Relaxed surfaces of ZnS (F-43m)

Miller indices refer to the conventional cell with roughly a = 5.4 Å. A slab's termination, or an adsorbate's site, needn't be the most stable one. Unless it was free, the lattice is the bulk crystal's, which may come from another functional.

A (110) slab (5 S and 5 Zn atoms), relaxed in r2SCAN:
10
Lattice="3.811 0 0 0 5.3896 0 0 0 21.5621" pbc="T T F"
S 1.906 1.344 6.85
Zn 0 0.278 7.394
Zn 1.906 2.59 8.802
S 0 3.946 8.883
S 1.906 1.284 10.781
Zn 0 5.305 10.781
S 0 3.946 12.679
Zn 1.906 2.59 12.76
Zn 0 0.278 14.168
S 1.906 1.344 14.712

A (110) slab with H added as an adsorbate (1 H, 10 S and 10 Zn atoms, net moment 1 μB), relaxed in r2SCAN with the first 12 atoms held:
21
Lattice="3.811 5.3896 0 -3.811 5.3896 0 0 0 21.5621" pbc="T T F"
S -1.906 6.734 5.6
S 1.906 6.734 5.6
Zn 0 0.278 6.144
Zn 0 5.668 6.144
S 0 3.946 7.633
Zn -1.906 7.979 7.552
Zn 1.906 7.979 7.552
S 0 9.335 7.633
Zn 0 5.305 9.531
S -1.906 6.673 9.531
S 1.906 6.673 9.531
Zn 0 10.695 9.531
S 0.006 3.951 11.425
S 0.004 9.352 11.443
Zn -1.895 7.982 11.504
Zn 1.904 7.993 11.477
Zn 0.049 0.306 12.93
Zn 0.033 5.529 13.122
S -1.852 6.744 13.453
S 1.959 6.783 13.47
H 0.727 4.718 14.399

A (110) slab with H added as an adsorbate (1 H, 10 S and 10 Zn atoms, net moment 1 μB), relaxed in r2SCAN with the first 12 atoms held:
21
Lattice="3.811 5.3896 0 -3.811 5.3896 0 0 0 21.5621" pbc="T T F"
S -1.906 6.734 5.6
S 1.906 6.734 5.6
Zn 0 0.278 6.144
Zn 0 5.668 6.144
S 0 3.946 7.633
Zn -1.906 7.979 7.552
Zn 1.906 7.979 7.552
S 0 9.335 7.633
Zn 0 5.305 9.531
S -1.906 6.673 9.531
S 1.906 6.673 9.531
Zn 0 10.695 9.531
S 0 3.947 11.425
S 0 9.348 11.439
Zn -1.897 7.982 11.498
Zn 1.897 7.982 11.498
Zn -0.001 0.3 12.929
Zn -0.001 5.548 13.102
S -1.904 6.752 13.458
S 1.902 6.751 13.457
H -0.024 4.498 14.415

A (110) slab with H added as an adsorbate (1 H, 10 S and 10 Zn atoms, net moment 1 μB), relaxed in r2SCAN with the first 12 atoms held:
21
Lattice="3.811 5.3896 0 -3.811 5.3896 0 0 0 21.5621" pbc="T T F"
S -1.906 6.734 5.6
S 1.906 6.734 5.6
Zn 0 0.278 6.144
Zn 0 5.668 6.144
S 0 3.946 7.633
Zn -1.906 7.979 7.552
Zn 1.906 7.979 7.552
S 0 9.335 7.633
Zn 0 5.305 9.531
S -1.906 6.673 9.531
S 1.906 6.673 9.531
Zn 0 10.695 9.531
S 0.076 9.293 11.439
H -0.296 1.401 11.521
S 0.064 4.006 11.459
Zn -1.854 7.974 11.53
Zn -1.803 2.562 11.572
Zn 0.031 0.306 12.886
Zn 0.025 5.689 12.986
S -1.874 6.749 13.512
S 1.921 6.727 13.6

A (110) slab with H added as an adsorbate (1 H, 10 S and 10 Zn atoms, net moment 1 μB), relaxed in r2SCAN with the first 12 atoms held:
21
Lattice="3.811 5.3896 0 -3.811 5.3896 0 0 0 21.5621" pbc="T T F"
S -1.906 6.734 5.6
S 1.906 6.734 5.6
Zn 0 0.278 6.144
Zn 0 5.668 6.144
S 0 3.946 7.633
Zn -1.906 7.979 7.552
Zn 1.906 7.979 7.552
S 0 9.335 7.633
Zn 0 5.305 9.531
S -1.906 6.673 9.531
S 1.906 6.673 9.531
Zn 0 10.695 9.531
Zn 1.857 2.688 11.377
S 0.003 9.338 11.438
S -0.023 4.006 11.461
Zn 1.929 7.961 11.521
Zn -0.129 0.28 12.905
S -1.847 6.57 13.242
S 1.917 6.817 13.523
Zn 0.339 5.083 13.622
H -2.147 7.458 14.214

A (110) slab with H added as an adsorbate (1 H, 10 S and 10 Zn atoms), relaxed in r2SCAN with the first 12 atoms held:
21
Lattice="3.811 5.3896 0 -3.811 5.3896 0 0 0 21.5621" pbc="T T F"
S -1.906 6.734 5.6
S 1.906 6.734 5.6
Zn 0 0.278 6.144
Zn 0 5.668 6.144
S 0 3.946 7.633
Zn -1.906 7.979 7.552
Zn 1.906 7.979 7.552
S 0 9.335 7.633
Zn 0 5.305 9.531
S -1.906 6.673 9.531
S 1.906 6.673 9.531
Zn 0 10.695 9.531
H -1.907 3.907 10.07
Zn -1.906 2.838 11.355
S 0.143 4.054 11.514
Zn -1.906 7.943 11.527
S -0.144 9.443 11.514
Zn -0.056 0.425 12.944
Zn 0.055 5.815 12.943
S 1.905 7.019 13.365
S -1.906 6.761 13.508

A (110) slab with H added as an adsorbate (1 H, 10 S and 10 Zn atoms, net moment 1 μB), relaxed in r2SCAN with the first 12 atoms held:
21
Lattice="3.811 5.3896 0 -3.811 5.3896 0 0 0 21.5621" pbc="T T F"
S -1.906 6.734 5.6
S 1.906 6.734 5.6
Zn 0 0.278 6.144
Zn 0 5.668 6.144
S 0 3.946 7.633
Zn -1.906 7.979 7.552
Zn 1.906 7.979 7.552
S 0 9.335 7.633
Zn 0 5.305 9.531
S -1.906 6.673 9.531
S 1.906 6.673 9.531
Zn 0 10.695 9.531
H -1.905 3.983 9.623
S 0.033 3.968 11.468
Zn -1.906 7.969 11.525
Zn 1.905 8.036 11.488
S -0.033 9.358 11.468
Zn -0.015 0.309 12.945
Zn 0.015 5.699 12.945
S -1.905 6.737 13.484
S 1.906 6.795 13.461

A (110) slab (10 S and 10 Zn atoms), relaxed in r2SCAN with the first 12 atoms held:
20
Lattice="3.811 5.3896 0 -3.811 5.3896 0 0 0 21.5621" pbc="T T F"
S -1.906 6.734 5.6
S 1.906 6.734 5.6
Zn 0 0.278 6.144
Zn 0 5.668 6.144
S 0 3.946 7.633
Zn -1.906 7.979 7.552
Zn 1.906 7.979 7.552
S 0 9.335 7.633
Zn 0 5.305 9.531
S -1.906 6.673 9.531
S 1.906 6.673 9.531
Zn 0 10.695 9.531
S 0.002 3.947 11.43
S 0.002 9.336 11.429
Zn -1.904 7.981 11.508
Zn 1.908 7.98 11.509
Zn 0.005 0.28 12.918
Zn 0.004 5.672 12.917
S -1.902 6.736 13.462
S 1.91 6.734 13.462
